Relaxed structures from a DFT study of Mn substituting for Ru at the coincidence interface of RuAl(110) with Ti-terminated TiN(111)

They can include metastable forms and reference structures, such as a clean host or a free molecule. Learned potentials proposed many of the starting structures, and made any amorphous part.

A periodic cell (Al78MnN63Ru77Ti84, net moment 3.4 μB), relaxed in r2SCAN with the first 68 atoms held:
303
Lattice="-2.9827 8.4365 0 -17.8964 -4.2182 0 0.049 0.2962 22.4024" pbc="T T T"
N -12.57 -0.913 18.349
N -15.535 -0.338 18.343
N -14.607 4.693 18.337
N -14.542 -3.151 18.364
N -17.485 -2.55 18.403
N -9.612 -1.518 18.416
N -18.515 0.248 18.357
N -7.617 0.705 18.439
N -10.617 1.309 18.4
N -13.598 1.882 18.378
N -16.556 2.457 18.387
N -19.497 3.048 18.406
N -8.658 3.514 18.415
N -11.647 4.104 18.364
N -3.623 5.074 18.389
N -6.622 5.694 18.447
N -4.571 7.875 18.431
N -4.587 0.071 18.464
N -2.596 2.283 18.455
N -5.631 2.909 18.454
N -9.627 6.313 18.472
Ti -12.896 -2.577 19.523
Ti -15.791 -1.997 19.533
Ti -11.995 2.434 19.497
Ti -0.883 2.808 19.515
Ti -14.958 3.036 19.514
Ti -12.997 5.222 19.54
Ti -4.922 6.165 19.546
Ti -7.98 -0.923 19.558
Ti -10.929 -0.317 19.562
Ti -13.887 0.222 19.587
Ti -2.849 0.608 19.623
Ti -16.855 0.752 19.596
Ti -5.904 1.201 19.615
Ti -8.972 1.828 19.593
Ti -3.946 3.429 19.582
Ti -17.883 3.623 19.553
Ti -7.011 4.033 19.61
Ti -10.038 4.619 19.611
Ti -1.94 5.539 19.564
Ti -7.95 6.827 19.589
Ti -2.895 8.449 19.572
Ru -15.34 4.634 21.64
Ru -18.453 4.808 21.649
Ru -12.335 0.42 21.672
Ru -9.36 0.365 21.673
Ru -15.378 0.53 21.69
Ru -18.414 0.641 21.697
Ru -0.652 0.641 21.748
Ru -12.19 4.625 21.726
Ru -3.452 4.836 21.716
Ru -6.486 0.363 21.788
Ru -9.165 4.659 21.817
Ru -6.302 4.822 21.774
Al -10.859 -1.746 21.929
Al -13.932 -1.593 21.899
Al -17.003 -1.483 21.92
Ru -3.638 0.549 21.852
Al -13.752 2.548 21.922
Al -10.732 2.527 21.921
Al -16.845 2.63 21.941
Al -7.798 2.546 21.99
Al -4.996 2.647 22.024
Al -2.088 2.718 21.974
Al -19.919 2.755 21.967
Al -10.791 6.669 22.092
Al -4.99 6.977 22.1
Al -7.888 6.814 22.215
Al -16.954 -3.952 1.534
Ru -15.447 -1.88 1.533
Ru -12.422 -1.936 1.526
Al -16.934 0.246 1.505
Al -13.909 0.186 1.49
Al -10.906 0.156 1.509
Ru -15.398 2.308 1.541
Al -16.915 4.435 1.487
Al -13.888 4.38 1.503
Al -2.022 4.483 1.529
Ru -9.429 -1.962 1.601
Ru -18.441 -1.842 1.586
Al -7.954 0.175 1.605
Al -2.047 0.267 1.627
Ru -12.386 2.269 1.555
Ru -9.414 2.278 1.6
Ru -6.462 2.31 1.645
Ru -18.423 2.364 1.56
Ru -3.51 2.352 1.635
Al -10.893 4.365 1.585
Al -4.969 4.451 1.618
Ru -3.508 6.6 1.639
Al -5.014 0.219 1.683
Al -7.898 4.406 1.657
Ru -9.44 6.497 1.736
Ru -6.459 6.568 1.739
Al -13.922 -1.904 3.641
Ru -18.415 0.223 3.643
Ru -15.422 0.207 3.605
Ru -12.42 0.193 3.612
Ru -18.399 4.44 3.631
Ru -15.411 4.417 3.619
Al -16.921 -1.894 3.679
Al -10.933 -1.913 3.683
Ru -9.441 0.197 3.674
Ru -0.508 0.226 3.692
Al -19.886 2.338 3.722
Al -16.915 2.321 3.66
Al -13.916 2.305 3.658
Al -10.928 2.303 3.705
Al -2.004 2.323 3.742
Ru -12.431 4.405 3.664
Ru -9.46 4.415 3.703
Ru -6.455 4.431 3.745
Ru -3.464 4.445 3.679
Ru -6.473 0.21 3.754
Ru -3.493 0.22 3.761
Al -7.947 2.317 3.772
Al -4.982 2.326 3.791
Al -10.957 6.532 3.78
Al -7.95 6.54 3.846
Al -4.97 6.546 3.818
Al -16.922 0.191 5.707
Al -13.929 0.209 5.675
Al -10.932 0.221 5.729
Al -16.902 4.418 5.734
Ru -18.39 -1.926 5.821
Ru -15.405 -1.915 5.756
Ru -12.428 -1.896 5.761
Ru -9.459 -1.882 5.837
Al -7.96 0.24 5.835
Al -1.982 0.183 5.839
Ru -18.392 2.298 5.805
Ru -15.428 2.313 5.759
Ru -12.446 2.334 5.778
Ru -9.464 2.337 5.843
Al -19.871 4.414 5.77
Al -13.927 4.435 5.753
Al -10.954 4.443 5.806
Al -8.034 4.437 5.768
Al -4.896 4.423 5.764
Al -1.99 4.407 5.789
Al -4.98 0.216 5.879
Ru -3.47 2.3 5.88
Ru -3.456 6.523 5.863
Ru -9.469 6.56 5.895
Ru -6.47 2.405 5.969
Ru -6.463 6.46 5.978
Al -13.885 -1.911 7.833
Ru -15.425 0.181 7.775
Ru -12.446 0.25 7.773
Al -13.978 2.341 7.848
Al -16.848 -1.948 7.887
Al -10.95 -1.882 7.905
Ru -18.386 0.147 7.88
Ru -9.489 0.242 7.913
Ru -0.441 0.173 7.931
Al -16.917 2.29 7.892
Al -10.994 2.379 7.909
Ru -18.37 4.39 7.879
Ru -15.418 4.43 7.868
Mn -6.49 4.441 7.912
Ru -12.453 4.465 7.915
Ru -3.439 0.164 7.985
Ru -6.492 0.269 7.998
Al -4.9 2.244 8.034
Al -19.855 2.262 7.968
Al -8.063 2.303 8.01
Al -1.955 2.263 7.979
Ru -3.527 4.386 7.953
Ru -9.42 4.47 7.957
Al -10.967 6.582 7.999
Al -8.037 6.624 8.029
Al -4.882 6.556 8.009
Al -13.944 0.226 9.698
Al -16.845 0.065 9.818
Al -11.055 0.364 9.82
Al -19.738 4.33 9.946
Al -1.933 4.292 9.94
Al -16.836 4.391 9.891
Al -14.029 4.493 9.921
Al -1.849 0.091 10.002
Al -4.901 0.19 10.018
Al -8 0.356 9.996
Al -4.942 4.406 10.026
Al -11.09 4.516 9.991
Ru -15.21 -1.945 10.063
Ru -12.365 -1.765 10.124
Ru -15.53 2.218 10.143
Ru -12.668 2.381 10.095
Al -8.155 4.498 10.075
Ru -18.202 -2.029 10.166
Ru -9.489 -1.764 10.24
Ru -18.384 2.201 10.2
Ru -9.654 2.403 10.183
Ru -6.49 2.439 10.22
Ru -3.422 6.415 10.214
Ru -6.461 6.456 10.171
Ru -9.503 6.645 10.238
Ru -3.381 2.231 10.269
Ti -12.954 -2.582 12.299
Ti -16.007 -1.989 12.292
Ti -13.889 0.23 12.323
Ti -11.802 2.437 12.304
Ti -1.043 2.825 12.341
Ti -14.827 3.023 12.304
Ti -17.894 3.629 12.333
Ti -12.867 5.229 12.319
Ti -4.982 6.299 12.322
Ti -7.952 6.825 12.324
Ti -7.927 -1.06 12.356
Ti -10.875 -0.456 12.357
Ti -3.062 0.619 12.387
Ti -16.916 0.893 12.367
Ti -5.963 1.197 12.367
Ti -8.842 1.832 12.378
Ti -3.947 3.428 12.383
Ti -6.874 4.026 12.408
Ti -9.852 4.622 12.433
Ti -1.999 5.736 12.35
Ti -3.06 8.467 12.4
N -12.212 0.742 13.441
N -11.239 -2.085 13.475
N -14.269 -1.45 13.451
N -17.266 -0.818 13.484
N -9.243 0.137 13.5
N -1.37 1.169 13.513
N -15.216 1.362 13.468
N -4.317 1.765 13.548
N -18.215 1.982 13.526
N -13.181 3.541 13.498
N -2.335 4.009 13.512
N -16.208 4.147 13.459
N -5.278 4.599 13.533
N -19.243 4.774 13.46
N -8.239 5.173 13.541
N -11.224 5.749 13.518
N -6.281 -0.465 13.557
N -7.23 2.363 13.567
N -10.191 2.95 13.551
N -3.324 6.807 13.557
N -6.304 7.392 13.563
Ti -14.588 -3.134 14.642
Ti -17.565 -2.52 14.687
Ti -9.573 -1.545 14.701
Ti -12.573 -0.93 14.674
Ti -15.573 -0.321 14.668
Ti -18.569 0.301 14.702
Ti -7.611 0.679 14.742
Ti -10.571 1.276 14.692
Ti -13.542 1.862 14.656
Ti -2.642 2.297 14.725
Ti -16.534 2.492 14.677
Ti -19.526 3.116 14.707
Ti -11.566 4.093 14.726
Ti -14.568 4.7 14.672
Ti -3.641 5.134 14.719
Ti -6.615 5.711 14.724
Ti -9.576 6.297 14.733
Ti -4.632 7.93 14.747
Ti -4.641 0.085 14.767
Ti -5.608 2.891 14.756
Ti -8.571 3.5 14.766
N -12.906 -2.605 15.907
N -15.884 -2.004 15.922
N -10.922 -0.391 15.934
N -13.902 0.207 15.909
N -16.88 0.807 15.927
N -11.913 2.413 15.934
N -14.895 3.014 15.915
N -17.874 3.626 15.931
N -12.91 5.236 15.936
N -7.933 -0.989 15.979
N -2.972 0.623 15.992
N -5.949 1.225 16.005
N -8.927 1.82 15.977
N -0.977 2.823 15.955
N -3.964 3.43 15.984
N -6.943 4.042 15.999
N -9.926 4.642 15.981
N -1.97 5.638 15.958
N -4.958 6.249 15.988
N -7.935 6.849 16.003
N -2.965 8.452 15.96
Ti -14.213 -1.465 17.144
Ti -13.265 3.557 17.149
Ti -11.241 -2.057 17.171
Ti -17.206 -0.875 17.168
Ti -6.282 -0.45 17.24
Ti -9.281 0.164 17.214
Ti -12.261 0.759 17.183
Ti -1.291 1.139 17.227
Ti -15.222 1.345 17.19
Ti -18.197 1.922 17.198
Ti -7.271 2.356 17.242
Ti -10.272 2.963 17.191
Ti -2.312 3.941 17.209
Ti -16.231 4.162 17.155
Ti -5.304 4.565 17.238
Ti -19.194 4.759 17.193
Ti -11.268 5.781 17.224
Ti -3.269 6.755 17.213
Ti -6.265 7.378 17.247
Ti -4.268 1.754 17.271
Ti -8.296 5.193 17.259

A periodic cell (Al78MnN63Ru77Ti84, net moment 3.3 μB), relaxed in r2SCAN with the first 68 atoms held:
303
Lattice="-2.9827 8.4365 0 -17.8964 -4.2182 0 0.049 0.2962 22.4024" pbc="T T T"
N -12.57 -0.913 18.349
N -15.535 -0.338 18.343
N -14.607 4.693 18.337
N -14.542 -3.151 18.364
N -17.485 -2.55 18.403
N -9.612 -1.518 18.416
N -18.515 0.248 18.357
N -7.617 0.705 18.439
N -10.617 1.309 18.4
N -13.598 1.882 18.378
N -16.556 2.457 18.387
N -19.497 3.048 18.406
N -8.658 3.514 18.415
N -11.647 4.104 18.364
N -3.623 5.074 18.389
N -6.622 5.694 18.447
N -4.571 7.875 18.431
N -4.587 0.071 18.464
N -2.596 2.283 18.455
N -5.631 2.909 18.454
N -9.627 6.313 18.472
Ti -12.896 -2.577 19.523
Ti -15.791 -1.997 19.533
Ti -11.995 2.434 19.497
Ti -0.883 2.808 19.515
Ti -14.958 3.036 19.514
Ti -12.997 5.222 19.54
Ti -4.922 6.165 19.546
Ti -7.98 -0.923 19.558
Ti -10.929 -0.317 19.562
Ti -13.887 0.222 19.587
Ti -2.849 0.608 19.623
Ti -16.855 0.752 19.596
Ti -5.904 1.201 19.615
Ti -8.972 1.828 19.593
Ti -3.946 3.429 19.582
Ti -17.883 3.623 19.553
Ti -7.011 4.033 19.61
Ti -10.038 4.619 19.611
Ti -1.94 5.539 19.564
Ti -7.95 6.827 19.589
Ti -2.895 8.449 19.572
Ru -15.34 4.634 21.64
Ru -18.453 4.808 21.649
Ru -12.335 0.42 21.672
Ru -9.36 0.365 21.673
Ru -15.378 0.53 21.69
Ru -18.414 0.641 21.697
Ru -0.652 0.641 21.748
Ru -12.19 4.625 21.726
Ru -3.452 4.836 21.716
Ru -6.486 0.363 21.788
Ru -9.165 4.659 21.817
Ru -6.302 4.822 21.774
Al -10.859 -1.746 21.929
Al -13.932 -1.593 21.899
Al -17.003 -1.483 21.92
Ru -3.638 0.549 21.852
Al -13.752 2.548 21.922
Al -10.732 2.527 21.921
Al -16.845 2.63 21.941
Al -7.798 2.546 21.99
Al -4.996 2.647 22.024
Al -2.088 2.718 21.974
Al -19.919 2.755 21.967
Al -10.791 6.669 22.092
Al -4.99 6.977 22.1
Al -7.888 6.814 22.215
Al -16.951 -3.952 1.533
Ru -15.445 -1.881 1.534
Ru -12.424 -1.935 1.525
Al -16.934 0.244 1.506
Al -13.907 0.186 1.492
Al -10.904 0.156 1.512
Ru -15.399 2.305 1.541
Al -16.916 4.434 1.488
Al -13.897 4.38 1.488
Al -2.028 4.483 1.543
Ru -9.427 -1.96 1.603
Ru -18.442 -1.842 1.588
Al -7.954 0.174 1.607
Al -2.043 0.268 1.625
Ru -12.383 2.27 1.555
Ru -9.413 2.276 1.598
Ru -6.461 2.308 1.646
Ru -18.424 2.361 1.561
Ru -3.507 2.353 1.632
Al -10.879 4.365 1.592
Al -4.954 4.452 1.607
Ru -3.504 6.601 1.638
Al -5.017 0.217 1.681
Al -7.901 4.402 1.656
Ru -9.439 6.494 1.733
Ru -6.458 6.566 1.741
Al -13.918 -1.905 3.646
Ru -18.416 0.222 3.646
Ru -15.421 0.204 3.606
Ru -12.417 0.196 3.613
Ru -18.398 4.437 3.634
Ru -15.412 4.416 3.618
Ru -12.447 4.406 3.632
Al -16.915 -1.892 3.678
Al -10.937 -1.908 3.684
Ru -9.438 0.197 3.68
Ru -0.502 0.232 3.694
Al -19.889 2.335 3.724
Al -16.913 2.319 3.661
Al -13.919 2.302 3.657
Al -10.918 2.307 3.711
Al -2.007 2.328 3.743
Ru -9.435 4.412 3.723
Ru -6.43 4.434 3.72
Ru -3.48 4.444 3.709
Ru -6.474 0.201 3.754
Ru -3.49 0.22 3.752
Al -7.952 2.313 3.771
Al -4.972 2.319 3.779
Al -10.947 6.524 3.786
Al -7.961 6.537 3.845
Al -4.954 6.554 3.809
Al -16.917 0.194 5.706
Al -13.926 0.204 5.676
Al -10.926 0.232 5.736
Al -16.896 4.418 5.738
Al -13.921 4.432 5.75
Al -11.022 4.43 5.709
Ru -18.384 -1.924 5.819
Ru -15.406 -1.918 5.759
Ru -12.422 -1.897 5.767
Ru -9.457 -1.881 5.837
Al -7.959 0.222 5.838
Al -1.975 0.2 5.833
Ru -18.393 2.297 5.805
Ru -15.427 2.311 5.761
Ru -12.449 2.325 5.771
Al -19.868 4.411 5.776
Al -7.894 4.432 5.767
Al -1.989 4.406 5.796
Al -4.977 0.198 5.869
Ru -6.458 2.321 5.89
Ru -3.476 2.305 5.882
Ru -9.452 2.404 5.908
Al -4.968 4.422 5.852
Ru -6.451 6.539 5.902
Ru -3.459 6.519 5.871
Ru -9.461 6.472 5.969
Al -13.884 -1.933 7.837
Ru -15.42 0.17 7.774
Ru -12.452 0.216 7.786
Al -13.969 2.33 7.843
Al -16.85 -1.966 7.892
Al -10.927 -1.877 7.909
Ru -18.37 0.146 7.879
Ru -0.452 0.148 7.927
Ru -9.483 0.291 7.913
Al -16.905 2.289 7.892
Al -11.062 2.305 7.903
Ru -18.363 4.382 7.884
Ru -15.394 4.426 7.872
Ru -12.368 4.465 7.917
Mn -9.513 4.473 7.885
Al -8.043 -1.774 8.013
Ru -6.457 0.227 7.992
Ru -3.437 0.214 7.983
Al -19.85 2.258 7.972
Al -7.93 2.305 8.004
Al -4.974 2.318 8.024
Al -1.936 2.273 7.978
Ru -6.56 4.446 7.974
Ru -3.469 4.386 7.958
Al -4.953 6.502 8.005
Al -7.911 6.617 8.029
Al -13.946 0.21 9.705
Al -16.834 0.058 9.821
Al -11.03 0.381 9.836
Al -19.745 4.317 9.943
Al -1.913 4.291 9.948
Al -16.82 4.385 9.892
Al -14.009 4.493 9.916
Al -1.84 0.094 10
Al -4.915 0.207 10.025
Al -7.99 0.355 9.978
Al -5.012 4.415 9.967
Al -8.055 4.506 10.041
Ru -15.204 -1.96 10.069
Ru -12.348 -1.769 10.128
Ru -15.517 2.212 10.142
Ru -12.663 2.368 10.089
Ru -9.625 2.473 10.117
Al -11.156 4.527 10.079
Ru -18.195 -2.035 10.169
Ru -9.485 -1.735 10.235
Ru -18.374 2.202 10.2
Ru -3.423 6.395 10.219
Ru -6.455 6.524 10.225
Ru -9.497 6.602 10.199
Ru -3.38 2.245 10.267
Ru -6.502 2.4 10.269
Ti -12.962 -2.579 12.299
Ti -16.009 -1.986 12.293
Ti -7.93 -1.071 12.341
Ti -13.894 0.233 12.327
Ti -8.845 1.833 12.346
Ti -11.803 2.439 12.303
Ti -1.045 2.826 12.342
Ti -14.834 3.026 12.305
Ti -17.898 3.632 12.332
Ti -12.877 5.227 12.337
Ti -2.002 5.737 12.348
Ti -4.98 6.305 12.323
Ti -7.952 6.83 12.327
Ti -10.884 -0.463 12.366
Ti -3.064 0.616 12.38
Ti -16.92 0.895 12.368
Ti -5.956 1.204 12.396
Ti -3.952 3.435 12.36
Ti -6.874 4.023 12.419
Ti -9.839 4.619 12.428
Ti -3.06 8.468 12.402
N -12.215 0.743 13.445
N -16.262 -3.661 13.461
N -11.245 -2.084 13.482
N -14.272 -1.448 13.454
N -17.269 -0.816 13.485
N -9.242 0.136 13.491
N -1.372 1.171 13.512
N -15.219 1.365 13.469
N -18.217 1.984 13.526
N -10.19 2.948 13.54
N -13.181 3.54 13.496
N -2.34 4.01 13.508
N -16.212 4.149 13.46
N -5.278 4.6 13.531
N -8.236 5.174 13.542
N -11.22 5.745 13.514
N -6.286 -0.469 13.555
N -4.311 1.771 13.551
N -7.238 2.359 13.572
N -3.324 6.809 13.559
N -6.305 7.394 13.571
Ti -14.591 -3.133 14.644
Ti -17.566 -2.519 14.688
Ti -9.573 -1.545 14.7
Ti -12.576 -0.931 14.677
Ti -15.576 -0.319 14.669
Ti -18.57 0.303 14.702
Ti -7.618 0.676 14.734
Ti -10.569 1.276 14.686
Ti -13.543 1.865 14.656
Ti -2.646 2.297 14.721
Ti -16.536 2.493 14.677
Ti -19.527 3.116 14.708
Ti -11.566 4.094 14.726
Ti -14.571 4.701 14.676
Ti -3.642 5.134 14.718
Ti -6.617 5.712 14.729
Ti -9.578 6.298 14.73
Ti -4.634 7.933 14.749
Ti -4.644 0.085 14.769
Ti -5.607 2.894 14.761
Ti -8.573 3.495 14.762
N -12.908 -2.605 15.909
N -15.885 -2.003 15.923
N -10.921 -0.39 15.933
N -13.904 0.208 15.91
N -16.882 0.808 15.928
N -11.911 2.413 15.932
N -14.895 3.013 15.916
N -17.875 3.626 15.932
N -12.91 5.236 15.937
N -7.934 -0.989 15.978
N -2.973 0.624 15.993
N -5.951 1.224 16.005
N -8.929 1.819 15.974
N -0.978 2.824 15.955
N -3.965 3.431 15.983
N -6.944 4.042 16
N -9.925 4.641 15.98
N -1.971 5.638 15.958
N -4.957 6.25 15.989
N -7.936 6.85 16.005
N -2.966 8.452 15.96
Ti -14.214 -1.465 17.145
Ti -13.266 3.558 17.149
Ti -11.241 -2.057 17.171
Ti -17.206 -0.875 17.168
Ti -6.282 -0.45 17.24
Ti -9.281 0.164 17.212
Ti -12.261 0.76 17.183
Ti -1.291 1.141 17.228
Ti -15.222 1.346 17.19
Ti -18.197 1.922 17.198
Ti -7.271 2.355 17.239
Ti -10.273 2.962 17.19
Ti -2.313 3.941 17.208
Ti -16.231 4.163 17.155
Ti -5.304 4.564 17.238
Ti -19.194 4.759 17.193
Ti -11.269 5.78 17.224
Ti -3.27 6.755 17.214
Ti -6.265 7.378 17.247
Ti -4.268 1.754 17.271
Ti -8.296 5.193 17.258

A periodic cell (Al78MnN63Ru77Ti84, net moment 3.3 μB), relaxed in r2SCAN with the first 68 atoms held:
303
Lattice="-2.9827 8.4365 0 -17.8964 -4.2182 0 0.049 0.2962 22.4024" pbc="T T T"
N -12.57 -0.913 18.349
N -15.535 -0.338 18.343
N -14.607 4.693 18.337
N -14.542 -3.151 18.364
N -17.485 -2.55 18.403
N -9.612 -1.518 18.416
N -18.515 0.248 18.357
N -7.617 0.705 18.439
N -10.617 1.309 18.4
N -13.598 1.882 18.378
N -16.556 2.457 18.387
N -19.497 3.048 18.406
N -8.658 3.514 18.415
N -11.647 4.104 18.364
N -3.623 5.074 18.389
N -6.622 5.694 18.447
N -4.571 7.875 18.431
N -4.587 0.071 18.464
N -2.596 2.283 18.455
N -5.631 2.909 18.454
N -9.627 6.313 18.472
Ti -12.896 -2.577 19.523
Ti -15.791 -1.997 19.533
Ti -11.995 2.434 19.497
Ti -0.883 2.808 19.515
Ti -14.958 3.036 19.514
Ti -12.997 5.222 19.54
Ti -4.922 6.165 19.546
Ti -7.98 -0.923 19.558
Ti -10.929 -0.317 19.562
Ti -13.887 0.222 19.587
Ti -2.849 0.608 19.623
Ti -16.855 0.752 19.596
Ti -5.904 1.201 19.615
Ti -8.972 1.828 19.593
Ti -3.946 3.429 19.582
Ti -17.883 3.623 19.553
Ti -7.011 4.033 19.61
Ti -10.038 4.619 19.611
Ti -1.94 5.539 19.564
Ti -7.95 6.827 19.589
Ti -2.895 8.449 19.572
Ru -15.34 4.634 21.64
Ru -18.453 4.808 21.649
Ru -12.335 0.42 21.672
Ru -9.36 0.365 21.673
Ru -15.378 0.53 21.69
Ru -18.414 0.641 21.697
Ru -0.652 0.641 21.748
Ru -12.19 4.625 21.726
Ru -3.452 4.836 21.716
Ru -6.486 0.363 21.788
Ru -9.165 4.659 21.817
Ru -6.302 4.822 21.774
Al -10.859 -1.746 21.929
Al -13.932 -1.593 21.899
Al -17.003 -1.483 21.92
Ru -3.638 0.549 21.852
Al -13.752 2.548 21.922
Al -10.732 2.527 21.921
Al -16.845 2.63 21.941
Al -7.798 2.546 21.99
Al -4.996 2.647 22.024
Al -2.088 2.718 21.974
Al -19.919 2.755 21.967
Al -10.791 6.669 22.092
Al -4.99 6.977 22.1
Al -7.888 6.814 22.215
Al -16.946 -3.951 1.519
Ru -15.445 -1.876 1.533
Ru -12.424 -1.934 1.527
Al -16.936 0.247 1.506
Al -13.908 0.189 1.49
Al -10.908 0.157 1.507
Ru -15.399 2.31 1.541
Al -16.917 4.436 1.487
Al -13.891 4.38 1.503
Al -2.033 4.484 1.546
Ru -9.431 -1.963 1.601
Ru -18.444 -1.84 1.588
Al -7.968 0.176 1.585
Al -2.049 0.27 1.618
Ru -12.384 2.273 1.555
Ru -9.417 2.281 1.598
Ru -6.463 2.316 1.646
Ru -18.425 2.363 1.559
Ru -3.511 2.358 1.632
Al -10.885 4.367 1.599
Al -4.968 4.454 1.628
Ru -3.509 6.598 1.639
Al -5.014 0.222 1.671
Al -7.9 4.408 1.666
Ru -9.441 6.494 1.736
Ru -6.461 6.566 1.739
Al -13.923 -1.902 3.645
Ru -18.419 0.223 3.644
Ru -15.42 0.212 3.604
Ru -12.418 0.198 3.613
Ru -18.401 4.44 3.632
Ru -15.415 4.42 3.619
Al -16.915 -1.886 3.678
Al -10.937 -1.913 3.683
Ru -9.446 0.197 3.672
Ru -6.498 0.205 3.714
Ru -3.494 0.228 3.744
Ru -0.489 0.232 3.663
Al -19.89 2.33 3.723
Al -16.919 2.322 3.66
Al -13.917 2.308 3.655
Al -10.923 2.31 3.706
Ru -12.433 4.406 3.663
Ru -9.441 4.42 3.732
Ru -3.488 4.443 3.716
Al -7.957 2.322 3.761
Al -4.977 2.327 3.79
Al -2.015 2.33 3.75
Ru -6.454 4.437 3.759
Al -10.962 6.522 3.778
Al -7.948 6.543 3.845
Al -4.969 6.552 3.816
Al -16.917 0.201 5.701
Al -13.927 0.211 5.675
Al -10.928 0.229 5.734
Al -1.915 0.208 5.745
Al -16.909 4.422 5.736
Ru -18.383 -1.913 5.816
Ru -15.406 -1.911 5.759
Ru -12.426 -1.89 5.764
Ru -9.463 -1.879 5.838
Al -7.963 0.231 5.825
Al -5.049 0.221 5.78
Ru -18.397 2.302 5.804
Ru -15.427 2.318 5.756
Ru -12.447 2.337 5.774
Ru -9.457 2.348 5.846
Al -19.881 4.416 5.773
Al -13.933 4.438 5.751
Al -10.963 4.445 5.803
Al -1.996 4.399 5.798
Ru -6.481 2.34 5.891
Al -4.966 4.426 5.863
Al -7.967 4.46 5.856
Ru -3.461 6.518 5.866
Ru -9.474 6.555 5.892
Ru -3.481 2.24 5.952
Ru -6.461 6.619 5.977
Al -13.888 -1.907 7.834
Ru -15.421 0.186 7.77
Ru -12.442 0.253 7.778
Al -13.982 2.346 7.847
Al -16.862 -1.952 7.887
Al -10.942 -1.859 7.91
Ru -18.358 0.182 7.88
Mn -3.449 0.189 7.916
Ru -0.542 0.16 7.93
Ru -9.459 0.274 7.912
Al -16.91 2.315 7.887
Al -11.006 2.372 7.908
Ru -18.39 4.398 7.883
Ru -15.423 4.442 7.868
Ru -12.471 4.471 7.91
Ru -6.406 0.247 7.987
Al -19.863 2.275 7.967
Al -1.882 2.334 7.981
Al -7.987 2.368 8.005
Al -5.032 2.384 8.03
Ru -3.446 4.368 7.966
Ru -9.515 4.456 7.96
Ru -6.502 4.467 7.975
Al -4.89 6.442 8.015
Al -8.042 6.507 8.024
Al -10.971 6.594 8
Al -13.946 0.232 9.698
Al -16.833 0.078 9.819
Al -11.039 0.373 9.818
Al -19.762 4.333 9.937
Al -16.841 4.403 9.889
Al -14.033 4.501 9.922
Al -7.976 0.355 9.975
Al -1.906 4.293 9.959
Al -5.013 4.43 9.975
Al -11.11 4.513 9.996
Al -8.084 4.498 9.996
Ru -15.213 -1.939 10.062
Ru -12.364 -1.754 10.126
Al -1.787 0.089 10.075
Al -4.965 0.213 10.071
Ru -15.53 2.23 10.141
Ru -12.67 2.384 10.095
Ru -18.198 -2.014 10.163
Ru -9.486 -1.75 10.241
Ru -18.385 2.224 10.198
Ru -3.393 2.219 10.216
Ru -9.644 2.414 10.184
Ru -3.419 6.387 10.218
Ru -9.498 6.615 10.24
Ru -6.458 6.574 10.174
Ru -6.498 2.421 10.277
Ti -12.952 -2.583 12.299
Ti -16.004 -1.99 12.293
Ti -13.889 0.229 12.323
Ti -11.799 2.436 12.303
Ti -14.826 3.022 12.305
Ti -3.951 3.429 12.342
Ti -17.892 3.626 12.331
Ti -12.867 5.227 12.32
Ti -4.981 6.307 12.317
Ti -7.954 6.834 12.332
Ti -7.929 -1.064 12.352
Ti -10.877 -0.458 12.355
Ti -3.07 0.611 12.386
Ti -16.918 0.889 12.368
Ti -5.962 1.2 12.411
Ti -8.841 1.833 12.372
Ti -1.041 2.822 12.351
Ti -6.882 4.017 12.409
Ti -9.843 4.622 12.417
Ti -1.999 5.73 12.355
Ti -3.052 8.466 12.412
N -12.212 0.742 13.441
N -11.238 -2.086 13.475
N -14.268 -1.451 13.451
N -17.266 -0.82 13.485
N -9.243 0.136 13.497
N -1.371 1.167 13.515
N -15.216 1.361 13.467
N -4.313 1.771 13.548
N -18.214 1.98 13.526
N -10.19 2.951 13.549
N -13.179 3.54 13.497
N -2.34 4.004 13.505
N -16.207 4.146 13.46
N -5.278 4.595 13.522
N -19.238 4.773 13.463
N -8.239 5.173 13.538
N -11.221 5.746 13.514
N -6.285 -0.47 13.567
N -7.234 2.364 13.581
N -3.324 6.806 13.556
N -6.303 7.391 13.569
Ti -14.588 -3.136 14.643
Ti -17.562 -2.522 14.691
Ti -9.575 -1.546 14.7
Ti -12.573 -0.931 14.674
Ti -15.573 -0.321 14.668
Ti -18.569 0.299 14.703
Ti -7.616 0.675 14.746
Ti -10.569 1.275 14.689
Ti -13.542 1.862 14.655
Ti -2.646 2.298 14.718
Ti -16.533 2.49 14.677
Ti -19.524 3.112 14.709
Ti -11.566 4.093 14.724
Ti -14.567 4.7 14.673
Ti -3.641 5.129 14.71
Ti -6.616 5.71 14.725
Ti -9.577 6.294 14.731
Ti -4.633 7.93 14.75
Ti -4.641 0.084 14.774
Ti -5.603 2.895 14.759
Ti -8.572 3.499 14.766
N -12.906 -2.606 15.907
N -15.883 -2.004 15.922
N -10.922 -0.391 15.934
N -13.903 0.207 15.909
N -16.881 0.806 15.927
N -11.912 2.414 15.933
N -14.894 3.013 15.915
N -17.874 3.625 15.932
N -12.91 5.235 15.936
N -7.934 -0.99 15.98
N -2.972 0.623 15.993
N -5.949 1.225 16.007
N -8.929 1.82 15.978
N -0.978 2.822 15.954
N -3.963 3.43 15.982
N -6.943 4.042 15.999
N -9.927 4.641 15.981
N -1.971 5.636 15.958
N -4.957 6.247 15.986
N -7.935 6.848 16.005
N -2.964 8.45 15.961
Ti -14.213 -1.466 17.144
Ti -13.266 3.557 17.149
Ti -11.24 -2.057 17.171
Ti -17.205 -0.875 17.169
Ti -6.282 -0.45 17.241
Ti -9.282 0.164 17.214
Ti -12.261 0.759 17.182
Ti -1.291 1.14 17.228
Ti -15.222 1.345 17.189
Ti -18.197 1.921 17.198
Ti -7.27 2.356 17.242
Ti -10.272 2.962 17.19
Ti -2.313 3.941 17.208
Ti -16.231 4.162 17.155
Ti -5.304 4.565 17.237
Ti -19.194 4.758 17.194
Ti -11.269 5.78 17.224
Ti -3.269 6.754 17.213
Ti -6.265 7.377 17.248
Ti -4.268 1.754 17.272
Ti -8.296 5.193 17.258
